Relaxed structures from a DFT study of an interstitial O2 molecule in amorphous In-Ga-Zn oxide (In:Ga:Zn = 1:1:4)

They can include metastable forms and reference structures, such as a clean host or a free molecule. Learned potentials proposed many of the starting structures, and made any amorphous part.

A periodic cell (Ga12In12O86Zn48, net moment 2 μB), relaxed in r2SCAN:
158
Lattice="12.4607 0 0 0 12.4607 0 0 0 12.4607" pbc="T T T"
O 1.984 2.364 0.028
Zn 3.812 3.168 0.027
O 10.712 6.442 0.019
Zn 11.297 8.274 0.025
O 11.321 11.321 0.002
Zn 5.87 12.11 0.042
Zn 2.324 0.492 0.136
O 7.557 7.765 0.102
O 2.521 10.017 0.147
Zn 9.427 10.45 0.118
O 7.867 11.632 0.309
Zn 1.222 5.649 0.394
Zn 6.944 2.758 0.531
Zn 7.72 5.813 0.52
In 2.402 8.052 0.504
O 11.459 1.519 0.594
O 3.222 4.946 0.68
O 4.145 0.12 0.782
Ga 4.515 6.171 1.087
O 0.56 7.453 1.192
In 0.171 3.042 1.275
O 5.499 9.933 1.422
Ga 11.811 12.415 1.433
O 8.505 1.935 1.498
O 5.271 2.942 1.46
Zn 3.748 10.821 1.476
O 10.111 9.248 1.584
O 1.167 12.03 1.568
O 10.591 3.973 1.653
O 6.112 5.762 1.786
Ga 10.561 5.854 1.761
Zn 8.435 8.308 1.787
Zn 8.095 0.16 2.09
O 8.841 6.38 2.06
O 3.556 7.351 2.205
Zn 4.691 1.229 2.294
O 1.002 4.67 2.336
Zn 2.823 3.952 2.422
Zn 5.135 8.503 2.729
O 3.048 2.062 2.889
O 6.213 0.256 3.101
In 9.324 3.016 3.108
Zn 0.506 7.71 3.139
O 11.289 12.026 3.115
Zn 5.756 3.917 3.219
O 7.143 8.661 3.205
O 3.105 10.491 3.226
Ga 1.34 11.04 3.186
Zn 7.313 6.207 3.265
Zn 6.714 10.665 3.29
O 11.325 6.451 3.433
O 0.211 9.625 3.367
O 0.164 2.396 3.496
In 10.566 10.089 3.486
O 8.617 11.255 3.455
O 7.653 4.185 3.58
O 4.003 4.771 3.681
Ga 1.805 1.72 4.145
In 12.365 4.646 4.178
Ga 3.474 6.488 4.173
Zn 11.528 0.96 4.399
O 1.67 6.809 4.399
O 4.971 7.507 4.392
O 1.421 12.393 4.544
O 9.562 1.472 4.577
O 10.389 4.048 4.724
Zn 5.877 1.181 4.841
Zn 3.945 11.012 4.847
O 8.1 6.702 4.968
Zn 10.107 7.058 4.988
O 5.838 10.293 5.056
Zn 8.634 12.293 5.123
O 5.619 3.051 5.169
Zn 8.54 4.824 5.265
In 6.615 8.301 5.34
O 10.547 8.942 5.274
Zn 3.807 3.774 5.556
O 2.232 2.647 5.665
O 4.389 0.259 5.799
O 3.442 5.711 6.118
O 0.439 4.855 6.222
O 2.667 10.49 6.238
O 7.153 0.543 6.318
O 11.928 1.324 6.267
Zn 1.584 6.431 6.343
In 10.122 2.559 6.403
Ga 1.422 11.859 6.359
Zn 5.87 11.558 6.568
O 12.353 10.989 6.704
O 9.368 11.422 6.73
O 8.451 3.719 6.783
Zn 12.152 9.113 6.753
Zn 9.392 9.521 6.85
O 10.048 6.347 6.869
O 7.748 8.486 7.105
In 0.84 2.734 7.246
In 6.471 3.388 7.159
O 6.371 5.531 7.198
O 4.903 8.024 7.25
Zn 3.806 1.182 7.436
Ga 4.702 6.211 7.356
Zn 8.082 6.421 7.479
O 1.274 8.011 7.498
Zn 11.052 12.193 7.543
O 4.354 3.139 7.624
Zn 11.504 5.266 7.573
O 1.871 0.63 7.712
In 3.254 9.21 7.65
Zn 8.265 0.151 7.946
O 11.384 3.406 7.976
O 9.789 1.316 8.145
O 5.194 10.545 8.083
O 10.765 8.951 8.197
Zn 6.324 8.911 8.366
Zn 10.252 7.207 8.745
O 1.777 3.493 9.003
O 3.84 5.788 8.967
O 4.954 0.775 9.069
Ga 3.525 3.952 9.084
O 6.986 3.145 9.226
O 11.895 6.283 9.335
Zn 0.894 0.165 9.365
Ga 10.601 2.402 9.464
O 8.653 6.349 9.458
Ga 5.714 11.609 9.491
O 11.577 11.697 9.45
O 7.522 11.848 9.522
In 0.927 7.734 9.663
O 2.934 8.886 9.676
Zn 10.972 9.947 9.879
O 12.286 1.721 10.062
Ga 5.719 2.138 10.086
Zn 8.269 4.408 10.1
O 6.616 8.547 10.141
O 6.172 5.715 10.342
Zn 3.7 7.045 10.395
O 10.12 3.893 10.464
O 4.276 3.185 10.603
Zn 8.36 7.864 10.714
Zn 1.089 3.022 10.777
Zn 3.188 10.502 10.79
O 1.849 11.934 10.915
O 9.638 1.425 10.976
Zn 11.302 5.328 10.986
O 0.007 9.059 11
Zn 8.137 0.327 11.102
Zn 11.238 0.349 11.135
O 5.105 10.87 11.086
O 9.733 9.172 11.152
O 1.933 6.783 11.254
O 5.729 5.256 11.38
O 6.455 1.357 11.603
Zn 0.688 10.633 11.938
O 0.207 4.301 11.951
In 5.948 9.017 12.016
O 8.005 4.141 12.12
O 4.437 7.506 12.146
Zn 9.705 2.887 12.386

A periodic cell (Ga12In12O86Zn48, net moment 2 μB), relaxed in HSE06:
158
Lattice="12.4607 0 0 0 12.4607 0 0 0 12.4607" pbc="T T T"
O 1.978 2.358 0.04
Zn 3.8 3.171 0.024
O 10.749 6.437 0.042
Zn 11.27 8.281 0.008
O 11.327 11.334 0.003
Zn 5.864 12.106 0.027
Zn 2.323 0.485 0.144
O 7.553 7.771 0.09
O 2.519 10 0.145
Zn 9.433 10.466 0.122
O 7.873 11.651 0.31
Zn 1.215 5.653 0.407
Zn 6.939 2.765 0.53
Zn 7.732 5.821 0.521
In 2.424 8.044 0.502
O 11.464 1.525 0.613
O 3.216 4.945 0.692
O 4.143 0.104 0.787
Ga 4.514 6.162 1.087
O 0.605 7.443 1.205
In 0.167 3.047 1.275
O 5.496 9.908 1.391
Ga 11.816 12.417 1.435
O 8.501 1.952 1.508
O 5.264 2.941 1.462
Zn 3.753 10.798 1.475
O 10.106 9.259 1.586
O 1.163 12.023 1.569
O 10.594 3.976 1.682
O 6.119 5.771 1.764
Ga 10.571 5.854 1.778
Zn 8.436 8.305 1.775
Zn 8.085 0.172 2.088
O 8.852 6.385 2.06
O 3.59 7.362 2.195
Zn 4.679 1.224 2.285
Zn 2.817 3.954 2.436
O 0.989 4.649 2.361
Zn 5.192 8.473 2.708
O 3.049 2.065 2.913
O 6.211 0.264 3.108
In 9.311 3.019 3.115
Zn 0.531 7.711 3.144
O 11.293 12.024 3.113
Zn 5.744 3.9 3.23
O 7.17 8.696 3.204
O 3.093 10.509 3.224
Ga 1.332 11.043 3.187
Zn 7.322 6.181 3.26
Zn 6.729 10.688 3.319
O 11.344 6.436 3.444
O 0.203 9.631 3.361
O 0.162 2.389 3.503
In 10.571 10.093 3.477
O 8.631 11.269 3.457
O 7.643 4.178 3.581
O 4.004 4.776 3.681
Ga 1.801 1.716 4.155
In 12.327 4.603 4.172
Ga 3.514 6.497 4.179
Zn 11.52 0.962 4.398
O 1.746 6.91 4.413
O 5.061 7.438 4.366
O 9.564 1.482 4.578
O 1.418 12.392 4.551
O 10.371 4.037 4.729
Zn 5.878 1.173 4.869
Zn 3.929 10.997 4.853
O 8.116 6.697 4.958
Zn 10.115 7.063 4.993
O 5.82 10.267 5.048
Zn 8.648 12.296 5.128
O 5.615 3.047 5.184
Zn 8.529 4.817 5.271
In 6.652 8.302 5.31
O 10.538 8.953 5.258
Zn 3.8 3.769 5.558
O 2.215 2.65 5.671
O 4.383 0.246 5.806
O 3.453 5.705 6.116
O 0.432 4.874 6.184
O 7.151 0.5 6.311
O 11.918 1.328 6.271
Zn 1.593 6.437 6.312
O 2.666 10.49 6.261
In 10.114 2.557 6.407
Ga 1.425 11.858 6.362
Zn 5.853 11.533 6.559
O 12.365 10.99 6.72
O 9.378 11.425 6.737
O 8.431 3.69 6.769
Zn 12.153 9.12 6.768
Zn 9.396 9.524 6.845
O 10.047 6.339 6.872
O 7.735 8.495 7.085
In 0.834 2.72 7.245
In 6.457 3.417 7.169
O 6.37 5.544 7.202
O 4.865 8.018 7.267
Zn 3.806 1.168 7.446
Ga 4.696 6.209 7.359
Zn 8.08 6.443 7.489
O 1.268 8.002 7.512
Zn 11.053 12.197 7.543
O 4.356 3.131 7.63
Zn 11.518 5.263 7.561
O 1.864 0.628 7.714
In 3.228 9.195 7.655
Zn 8.27 0.154 7.94
O 11.392 3.403 7.96
O 9.786 1.332 8.147
O 5.19 10.546 8.089
O 10.758 8.95 8.197
Zn 6.303 8.906 8.35
Zn 10.265 7.194 8.736
O 1.773 3.479 8.994
O 3.845 5.769 8.967
O 4.957 0.768 9.073
Ga 3.516 3.941 9.077
O 6.961 3.165 9.228
O 11.902 6.281 9.335
Zn 0.893 0.161 9.373
Ga 10.609 2.404 9.46
O 8.652 6.367 9.46
Ga 5.72 11.604 9.489
O 11.572 11.705 9.453
O 7.518 11.869 9.52
In 0.917 7.734 9.669
O 2.915 8.89 9.671
Zn 10.973 9.949 9.874
O 12.285 1.723 10.062
Ga 5.708 2.137 10.079
Zn 8.284 4.401 10.098
O 6.625 8.597 10.133
O 6.164 5.763 10.349
Zn 3.671 7.045 10.381
O 10.13 3.893 10.451
O 4.258 3.169 10.596
Zn 8.352 7.894 10.702
Zn 1.087 3.018 10.782
Zn 3.189 10.5 10.796
O 1.845 11.928 10.921
O 9.64 1.433 10.979
Zn 11.31 5.323 10.992
O 0.002 9.057 10.994
Zn 8.127 0.347 11.102
Zn 11.236 0.359 11.138
O 5.104 10.87 11.078
O 9.738 9.181 11.159
O 5.684 5.243 11.31
O 1.923 6.794 11.253
O 6.443 1.366 11.6
Zn 0.689 10.626 11.939
O 0.214 4.298 11.963
In 5.935 9 12.001
O 8.002 4.149 12.115
O 4.438 7.486 12.131
Zn 9.693 2.885 12.391

A periodic cell (Ga12In12O86Zn48, charge -1, net moment 1 μB), relaxed in r2SCAN:
158
Lattice="12.4607 0 0 0 12.4607 0 0 0 12.4607" pbc="T T T"
O 1.99 2.358 0.016
O 10.742 6.428 0.01
Zn 11.326 8.258 0.002
Zn 5.856 12.165 0.028
Zn 2.327 0.485 0.141
O 7.542 7.769 0.108
Zn 9.433 10.446 0.111
O 2.507 10.037 0.175
O 7.86 11.625 0.288
Zn 1.242 5.645 0.365
Zn 6.95 2.783 0.527
Zn 7.618 5.786 0.518
In 2.431 8.056 0.515
O 11.459 1.521 0.58
O 3.194 4.947 0.69
O 4.142 0.12 0.801
Ga 4.588 6.143 0.922
O 0.571 7.462 1.166
In 0.183 3.037 1.267
O 5.272 2.963 1.449
Ga 11.802 12.417 1.424
O 8.499 1.912 1.503
O 5.544 9.952 1.485
Zn 3.776 10.809 1.49
O 10.112 9.248 1.583
O 1.157 12.059 1.582
O 10.607 3.956 1.661
Ga 10.555 5.834 1.742
Zn 8.455 8.283 1.77
O 6.082 5.811 1.913
O 8.836 6.353 2.019
Zn 8.07 0.148 2.093
O 3.591 7.28 2.173
Zn 4.694 1.257 2.294
O 0.991 4.666 2.333
Zn 2.827 3.963 2.408
Zn 5.189 8.385 2.673
O 3.036 2.064 2.875
O 6.205 0.269 3.098
In 9.325 3 3.102
Zn 0.489 7.709 3.115
O 11.25 12.027 3.098
Zn 5.76 3.978 3.199
O 7.159 8.592 3.21
O 3.093 10.499 3.225
Zn 6.686 10.625 3.243
Ga 1.336 11.042 3.176
Zn 7.372 6.227 3.29
O 0.2 9.63 3.348
O 11.308 6.451 3.421
O 8.587 11.228 3.447
O 0.159 2.383 3.489
In 10.554 10.083 3.484
O 7.668 4.177 3.582
O 3.988 4.748 3.697
Ga 1.802 1.714 4.135
Ga 3.466 6.492 4.096
In 12.364 4.654 4.169
Zn 11.527 0.948 4.391
O 1.654 6.8 4.363
O 4.903 7.572 4.423
O 1.401 12.389 4.542
O 9.559 1.458 4.575
O 10.395 4.035 4.723
Zn 5.874 1.193 4.835
Zn 3.959 10.986 4.84
O 8.113 6.69 5.01
Zn 10.116 7.05 5.009
O 5.856 10.299 5.042
Zn 8.618 12.278 5.107
O 5.626 3.06 5.171
Zn 8.545 4.803 5.267
In 6.588 8.293 5.346
O 10.547 8.938 5.273
Zn 3.802 3.779 5.54
O 2.233 2.631 5.659
O 4.386 0.253 5.789
O 3.44 5.719 6.074
O 0.446 4.859 6.211
O 2.675 10.479 6.231
O 7.153 0.538 6.306
O 11.923 1.304 6.262
Zn 1.603 6.434 6.315
In 10.12 2.548 6.396
Ga 1.427 11.843 6.353
Zn 5.869 11.558 6.558
O 12.359 10.972 6.709
O 9.368 11.418 6.719
O 8.447 3.701 6.783
Zn 12.161 9.095 6.785
Zn 9.389 9.516 6.847
O 10.058 6.337 6.888
O 7.742 8.489 7.096
In 0.837 2.718 7.232
In 6.46 3.402 7.163
O 6.356 5.539 7.197
Ga 4.678 6.211 7.33
O 4.923 8.024 7.268
Zn 3.805 1.182 7.426
Zn 8.074 6.427 7.482
O 1.288 8.002 7.492
Zn 11.053 12.182 7.539
O 4.341 3.137 7.611
Zn 11.528 5.265 7.579
O 1.871 0.614 7.706
In 3.266 9.209 7.657
Zn 8.262 0.155 7.931
O 11.388 3.399 7.954
O 9.793 1.307 8.14
O 5.196 10.554 8.078
O 10.748 8.937 8.195
Zn 6.334 8.909 8.379
Zn 10.257 7.186 8.768
O 3.699 5.807 8.869
O 1.763 3.461 8.99
O 4.949 0.784 9.065
Ga 3.502 3.969 9.057
O 6.971 3.163 9.227
O 11.922 6.285 9.338
Zn 0.895 0.16 9.362
O 11.581 11.679 9.445
Ga 10.586 2.417 9.452
O 8.619 6.37 9.466
Ga 5.711 11.616 9.489
O 7.514 11.883 9.515
In 1.025 7.678 9.673
O 2.969 8.878 9.676
Zn 11.013 9.912 9.875
O 12.272 1.717 10.048
Ga 5.697 2.166 10.075
Zn 8.185 4.459 10.15
O 6.731 8.743 10.157
O 10.087 3.918 10.403
Zn 3.876 6.955 10.428
O 4.247 3.201 10.575
O 5.74 5.841 10.631
Zn 8.368 7.864 10.734
Zn 1.091 3.003 10.77
Zn 3.18 10.476 10.802
O 1.848 11.93 10.914
O 9.643 1.431 10.972
Zn 11.292 5.305 10.972
O 0.058 9.031 10.974
Zn 8.13 0.349 11.097
Zn 11.235 0.343 11.118
O 5.087 10.912 11.096
O 9.785 9.145 11.176
O 2.035 6.749 11.257
O 6.449 1.387 11.594
O 0.208 4.292 11.938
O 5.717 5.322 11.854
Zn 0.689 10.619 11.927
In 5.991 9.095 12.028
O 8.09 4.116 12.162
O 4.427 7.68 12.186
Zn 9.716 2.884 12.383
Zn 3.818 3.21 12.459
O 11.329 11.317 12.452

A periodic cell (Ga12In12O86Zn48, charge -1, net moment 1 μB), relaxed in HSE06:
158
Lattice="12.4607 0 0 0 12.4607 0 0 0 12.4607" pbc="T T T"
O 1.984 2.355 0.027
O 10.778 6.423 0.031
Zn 5.852 12.163 0.013
Zn 2.328 0.482 0.149
O 7.539 7.777 0.098
Zn 9.44 10.46 0.11
O 2.513 10.02 0.175
O 7.867 11.645 0.287
Zn 1.232 5.652 0.373
Zn 6.943 2.791 0.522
Zn 7.629 5.794 0.525
In 2.451 8.049 0.514
O 11.462 1.53 0.6
O 3.185 4.949 0.702
O 4.142 0.105 0.805
Ga 4.585 6.131 0.921
O 0.609 7.457 1.176
In 0.18 3.042 1.267
O 5.266 2.968 1.45
Ga 11.805 12.421 1.425
O 8.495 1.93 1.513
O 5.55 9.929 1.467
Zn 3.786 10.79 1.494
O 10.111 9.26 1.581
O 1.151 12.05 1.579
O 10.609 3.958 1.69
Ga 10.567 5.832 1.758
Zn 8.461 8.281 1.757
O 6.089 5.836 1.901
O 8.852 6.361 2.019
Zn 8.057 0.16 2.09
O 3.618 7.288 2.164
Zn 4.684 1.258 2.282
Zn 2.818 3.967 2.423
O 0.977 4.648 2.357
Zn 5.247 8.343 2.652
O 3.036 2.069 2.897
O 6.2 0.279 3.1
In 9.312 3.003 3.109
Zn 0.509 7.711 3.12
O 11.254 12.024 3.094
Zn 5.75 3.974 3.204
O 7.191 8.612 3.212
O 3.081 10.516 3.224
Zn 6.692 10.635 3.249
Ga 1.327 11.045 3.176
Zn 7.391 6.211 3.287
O 0.192 9.636 3.341
O 11.326 6.435 3.432
O 8.595 11.237 3.442
O 0.158 2.378 3.496
In 10.557 10.088 3.473
O 7.661 4.176 3.579
O 3.987 4.755 3.697
Ga 1.798 1.712 4.144
Ga 3.498 6.504 4.096
In 12.327 4.611 4.164
Zn 11.519 0.951 4.389
O 1.72 6.891 4.374
O 4.981 7.515 4.408
O 1.399 12.388 4.548
O 9.559 1.465 4.574
O 10.377 4.023 4.728
Zn 3.945 10.972 4.845
Zn 5.873 1.186 4.859
O 8.126 6.684 5.009
Zn 10.123 7.056 5.014
O 5.842 10.279 5.029
Zn 8.626 12.277 5.106
O 5.623 3.057 5.184
Zn 8.533 4.795 5.274
In 6.623 8.299 5.319
O 10.535 8.948 5.253
Zn 3.797 3.777 5.539
O 2.217 2.636 5.664
O 4.38 0.242 5.796
O 3.451 5.713 6.075
O 0.437 4.878 6.174
O 7.151 0.5 6.298
O 11.913 1.308 6.264
Zn 1.613 6.438 6.288
O 2.677 10.478 6.255
In 10.113 2.543 6.399
Ga 1.431 11.841 6.354
Zn 5.855 11.534 6.547
O 12.371 10.973 6.718
O 9.377 11.422 6.722
O 8.427 3.669 6.767
Zn 12.169 9.104 6.801
Zn 9.396 9.519 6.838
O 10.059 6.332 6.891
O 7.731 8.501 7.079
In 0.831 2.704 7.231
In 6.447 3.428 7.17
O 6.356 5.55 7.203
Ga 4.676 6.211 7.332
O 4.889 8.021 7.287
Zn 3.806 1.169 7.437
Zn 8.072 6.449 7.489
O 1.285 7.993 7.506
Zn 11.054 12.185 7.536
O 4.345 3.128 7.617
Zn 11.541 5.261 7.569
O 1.864 0.612 7.707
In 3.244 9.195 7.663
Zn 8.267 0.159 7.923
O 11.395 3.395 7.937
O 9.79 1.321 8.142
O 5.195 10.555 8.084
O 10.745 8.939 8.192
Zn 6.316 8.908 8.366
Zn 10.272 7.178 8.757
O 3.708 5.789 8.87
O 1.76 3.448 8.98
Ga 3.494 3.958 9.048
O 4.946 0.775 9.074
O 6.95 3.172 9.224
O 11.93 6.286 9.339
Zn 0.895 0.157 9.37
Ga 10.589 2.421 9.448
O 11.579 11.685 9.445
O 8.621 6.391 9.464
Ga 5.718 11.612 9.488
O 7.511 11.902 9.511
In 1.017 7.683 9.682
O 2.944 8.888 9.671
Zn 11.014 9.915 9.871
O 12.269 1.72 10.046
Ga 5.685 2.165 10.069
Zn 8.185 4.46 10.149
O 6.717 8.761 10.15
O 10.086 3.925 10.383
Zn 3.854 6.944 10.421
O 4.232 3.191 10.568
O 5.737 5.815 10.649
Zn 8.355 7.892 10.721
Zn 1.086 3.001 10.772
Zn 3.182 10.477 10.809
O 1.845 11.926 10.922
O 9.646 1.44 10.974
Zn 11.293 5.3 10.976
O 0.052 9.031 10.973
Zn 8.121 0.369 11.094
Zn 11.232 0.351 11.114
O 5.091 10.907 11.091
O 9.783 9.156 11.174
O 2.027 6.761 11.257
O 6.437 1.396 11.589
O 5.695 5.303 11.845
O 0.211 4.29 11.947
Zn 0.693 10.615 11.933
In 5.977 9.077 12.016
O 8.092 4.124 12.161
O 4.429 7.66 12.172
Zn 9.704 2.876 12.395
O 11.334 11.333 12.449
Zn 3.805 3.219 12.454
Zn 11.31 8.262 12.454

A periodic cell (Ga12In12O86Zn48, charge -2), relaxed in r2SCAN:
158
Lattice="12.4607 0 0 0 12.4607 0 0 0 12.4607" pbc="T T T"
O 1.955 2.361 0.038
O 10.83 6.462 0.032
O 7.701 8.022 0.017
Zn 9.426 10.426 0.008
Zn 5.875 12.177 0.044
Zn 9.71 2.731 0.097
O 2.535 9.967 0.129
Zn 2.329 0.498 0.182
Zn 11.571 8.234 0.228
In 2.571 7.949 0.342
O 7.848 11.666 0.297
Zn 1.192 5.638 0.356
Zn 7.713 5.941 0.361
Zn 6.901 2.948 0.526
O 11.395 1.562 0.632
O 3.17 4.894 0.713
O 4.14 0.057 0.807
Ga 4.673 5.971 0.791
O 0.703 7.498 1.22
In 0.203 3.034 1.282
Ga 11.77 12.415 1.379
O 10.209 9.278 1.482
O 5.529 9.868 1.462
Zn 3.771 10.709 1.485
O 1.124 12.041 1.546
O 8.465 1.912 1.576
O 5.27 2.953 1.559
Ga 10.584 5.831 1.749
O 10.674 3.974 1.821
O 6.195 6.263 1.77
Zn 8.53 8.333 1.767
O 8.879 6.407 1.961
Zn 8.075 0.134 2.099
O 3.66 7.231 2.057
Zn 4.677 1.209 2.291
Zn 2.846 3.948 2.429
O 1.012 4.664 2.359
Zn 5.467 8.119 2.485
O 3.026 2.04 2.881
O 6.185 0.225 3.112
Zn 0.573 7.734 3.139
O 11.261 12.027 3.069
In 9.302 2.994 3.155
Zn 7.44 6.086 3.219
O 7.299 8.726 3.205
O 3.06 10.552 3.218
Zn 6.658 10.635 3.228
Ga 1.304 11.061 3.162
Zn 5.732 3.806 3.354
O 11.354 6.467 3.424
O 0.187 9.639 3.356
O 8.609 11.242 3.447
O 0.152 2.379 3.508
In 10.547 10.089 3.451
O 7.621 4.156 3.614
O 4.022 4.757 3.705
Ga 3.533 6.552 3.898
Ga 1.797 1.712 4.146
In 12.296 4.596 4.133
O 5.068 7.435 4.324
Zn 11.538 0.915 4.395
O 1.803 6.925 4.364
O 1.366 12.4 4.539
O 9.576 1.435 4.594
O 10.345 4.038 4.76
Zn 3.954 10.939 4.831
Zn 5.863 1.131 4.856
O 8.156 6.688 4.917
Zn 10.146 7.056 4.983
O 5.84 10.27 5.036
Zn 8.628 12.257 5.116
O 5.587 2.994 5.214
O 10.523 8.949 5.229
In 6.669 8.291 5.253
Zn 8.539 4.844 5.353
Zn 3.779 3.792 5.575
O 2.24 2.614 5.67
O 4.374 0.218 5.802
O 0.433 4.875 6.142
O 3.427 5.628 6.194
O 2.664 10.482 6.22
O 7.154 0.495 6.308
O 11.932 1.291 6.266
Zn 1.639 6.413 6.25
Ga 1.427 11.848 6.349
In 10.125 2.531 6.402
Zn 5.867 11.519 6.547
O 12.354 10.966 6.649
O 9.383 11.425 6.738
O 8.408 3.614 6.755
Zn 12.23 9.089 6.775
Zn 9.431 9.519 6.823
O 10.052 6.319 6.856
O 6.416 5.552 7.13
O 7.75 8.51 7.056
In 0.847 2.735 7.234
In 6.439 3.401 7.205
O 4.856 8.026 7.217
Ga 4.724 6.207 7.301
Zn 3.805 1.174 7.421
Zn 8.098 6.469 7.503
O 1.29 7.945 7.457
Zn 11.08 12.195 7.519
O 4.334 3.116 7.631
Zn 11.559 5.283 7.571
In 3.184 9.168 7.641
O 1.869 0.629 7.707
Zn 8.277 0.157 7.939
O 11.41 3.408 7.909
O 10.804 8.934 8.137
O 5.224 10.542 8.084
O 9.799 1.318 8.16
Zn 6.309 8.917 8.275
Zn 10.302 7.201 8.751
O 1.746 3.595 8.969
O 4.082 5.761 9.013
O 4.924 0.757 9.064
Ga 3.517 3.993 9.073
O 6.904 3.155 9.263
O 11.941 6.297 9.322
Zn 0.929 0.196 9.38
Ga 10.566 2.485 9.441
O 8.625 6.502 9.427
O 11.643 11.7 9.394
Ga 5.721 11.627 9.473
O 7.512 11.924 9.533
O 2.646 9.18 9.599
In 1.043 7.701 9.723
Zn 10.991 9.946 9.815
O 12.262 1.767 10.034
Ga 5.64 2.143 10.1
O 6.322 8.316 10.052
O 10.009 4.059 10.183
Zn 8.1 4.447 10.282
Zn 5.108 6.736 10.288
O 4.075 3.01 10.54
Zn 8.31 8.013 10.577
Zn 1.091 3.049 10.759
O 9.401 9.56 10.782
Zn 3.193 10.568 10.796
Zn 11.212 0.344 11.031
O 9.647 1.489 10.973
Zn 11.245 5.309 10.957
O 12.367 9.025 11.031
O 1.825 11.983 10.966
Zn 8.12 0.402 11.118
O 6.506 5.586 11.102
O 5.141 10.884 11.083
O 1.909 6.686 11.275
O 6.429 1.436 11.633
O 0.134 4.263 11.95
Zn 0.695 10.597 11.897
O 5.632 4.767 12.002
O 4.56 7.477 12.042
In 5.975 9.084 12.011
O 8.299 4.103 12.339
Zn 3.809 3.216 12.428
O 11.312 11.363 12.383

A periodic cell (Ga12In12O86Zn48, charge -2), relaxed in HSE06:
158
Lattice="12.4607 0 0 0 12.4607 0 0 0 12.4607" pbc="T T T"
O 1.953 2.361 0.049
O 10.859 6.449 0.049
O 7.689 8.024 0.004
Zn 9.432 10.44 0.005
Zn 5.872 12.167 0.031
Zn 9.708 2.711 0.116
O 2.539 9.954 0.124
Zn 2.327 0.495 0.183
Zn 11.583 8.225 0.236
In 2.578 7.947 0.346
O 7.854 11.684 0.3
Zn 1.191 5.641 0.358
Zn 7.715 5.939 0.358
Zn 6.901 2.945 0.53
O 11.403 1.572 0.655
O 3.175 4.901 0.724
O 4.14 0.051 0.805
Ga 4.678 5.973 0.794
O 0.722 7.501 1.227
In 0.205 3.042 1.282
O 5.528 9.86 1.441
Ga 11.778 12.421 1.38
O 10.205 9.285 1.48
Zn 3.772 10.703 1.484
O 1.123 12.037 1.547
O 8.469 1.924 1.593
O 5.27 2.957 1.566
Zn 8.53 8.328 1.748
Ga 10.591 5.825 1.758
O 6.198 6.27 1.769
O 10.68 3.974 1.854
O 8.888 6.407 1.946
O 3.671 7.24 2.048
Zn 8.06 0.144 2.099
Zn 4.668 1.211 2.28
Zn 2.848 3.959 2.442
O 1.004 4.652 2.371
Zn 5.483 8.121 2.478
O 3.033 2.053 2.906
O 6.179 0.234 3.116
Zn 0.579 7.738 3.146
O 11.264 12.027 3.064
In 9.298 2.995 3.167
Zn 7.46 6.075 3.206
O 7.309 8.732 3.194
O 3.053 10.563 3.216
Zn 6.668 10.643 3.238
Ga 1.301 11.064 3.163
O 0.18 9.648 3.348
Zn 5.724 3.8 3.365
O 11.36 6.456 3.427
In 10.547 10.098 3.436
O 8.614 11.251 3.444
O 0.157 2.379 3.512
O 7.62 4.154 3.609
O 4.022 4.778 3.712
Ga 3.55 6.573 3.88
In 12.272 4.575 4.125
Ga 1.795 1.714 4.154
O 5.078 7.449 4.326
Zn 11.535 0.922 4.391
O 1.844 6.981 4.369
O 1.371 12.401 4.541
O 9.582 1.444 4.597
O 10.337 4.03 4.765
Zn 3.947 10.917 4.837
Zn 5.859 1.126 4.878
O 8.156 6.68 4.911
Zn 10.143 7.062 4.982
O 5.837 10.255 5.027
Zn 8.638 12.261 5.117
O 5.584 2.994 5.222
In 6.694 8.291 5.221
O 10.485 8.96 5.192
Zn 8.53 4.834 5.351
Zn 3.775 3.788 5.578
O 2.227 2.616 5.678
O 4.371 0.204 5.811
O 0.423 4.889 6.11
O 3.424 5.604 6.225
Zn 1.65 6.406 6.228
O 2.665 10.478 6.238
O 7.154 0.47 6.302
O 11.927 1.296 6.267
Ga 1.435 11.848 6.346
In 10.123 2.533 6.406
Zn 5.861 11.5 6.537
O 12.366 10.968 6.647
O 8.39 3.59 6.737
O 9.39 11.429 6.74
Zn 12.247 9.102 6.813
Zn 9.431 9.522 6.806
O 10.05 6.317 6.853
O 7.731 8.517 7.034
O 6.413 5.56 7.14
In 0.845 2.721 7.233
In 6.433 3.422 7.211
O 4.812 8.016 7.249
Ga 4.717 6.201 7.314
Zn 3.808 1.158 7.434
Zn 8.094 6.49 7.51
O 1.286 7.932 7.465
Zn 11.083 12.198 7.511
O 4.349 3.099 7.643
Zn 11.565 5.28 7.555
In 3.151 9.149 7.642
O 1.865 0.622 7.704
Zn 8.284 0.164 7.931
O 11.421 3.405 7.895
O 10.795 8.94 8.129
O 5.237 10.545 8.09
O 9.801 1.333 8.158
Zn 6.283 8.906 8.261
Zn 10.316 7.197 8.735
O 1.755 3.568 8.961
O 4.091 5.74 9.022
O 4.908 0.745 9.088
Ga 3.519 3.981 9.067
O 6.895 3.145 9.258
O 11.95 6.303 9.318
Zn 0.93 0.189 9.382
Ga 10.572 2.489 9.437
O 8.634 6.532 9.422
O 11.644 11.7 9.389
Ga 5.729 11.625 9.473
O 7.507 11.95 9.528
O 2.611 9.194 9.587
In 1.037 7.703 9.736
Zn 10.983 9.947 9.813
O 12.26 1.766 10.03
O 6.31 8.313 10.046
Ga 5.632 2.138 10.097
O 10.012 4.066 10.156
Zn 8.101 4.416 10.29
Zn 5.12 6.721 10.29
O 4.084 3.023 10.544
Zn 8.298 8.038 10.566
Zn 1.088 3.043 10.76
O 9.39 9.583 10.777
Zn 3.194 10.561 10.795
Zn 11.209 0.344 11.018
O 9.652 1.494 10.976
Zn 11.247 5.305 10.954
O 12.359 9.024 11.031
O 1.827 11.979 10.967
Zn 8.113 0.419 11.116
O 6.496 5.561 11.119
O 5.149 10.869 11.076
O 1.904 6.704 11.283
O 6.42 1.438 11.632
Zn 0.697 10.597 11.889
O 0.138 4.261 11.953
O 5.651 4.776 12.015
O 4.557 7.467 12.04
In 5.961 9.067 12.003
O 8.307 4.095 12.336
Zn 3.801 3.225 12.43
O 11.319 11.379 12.382
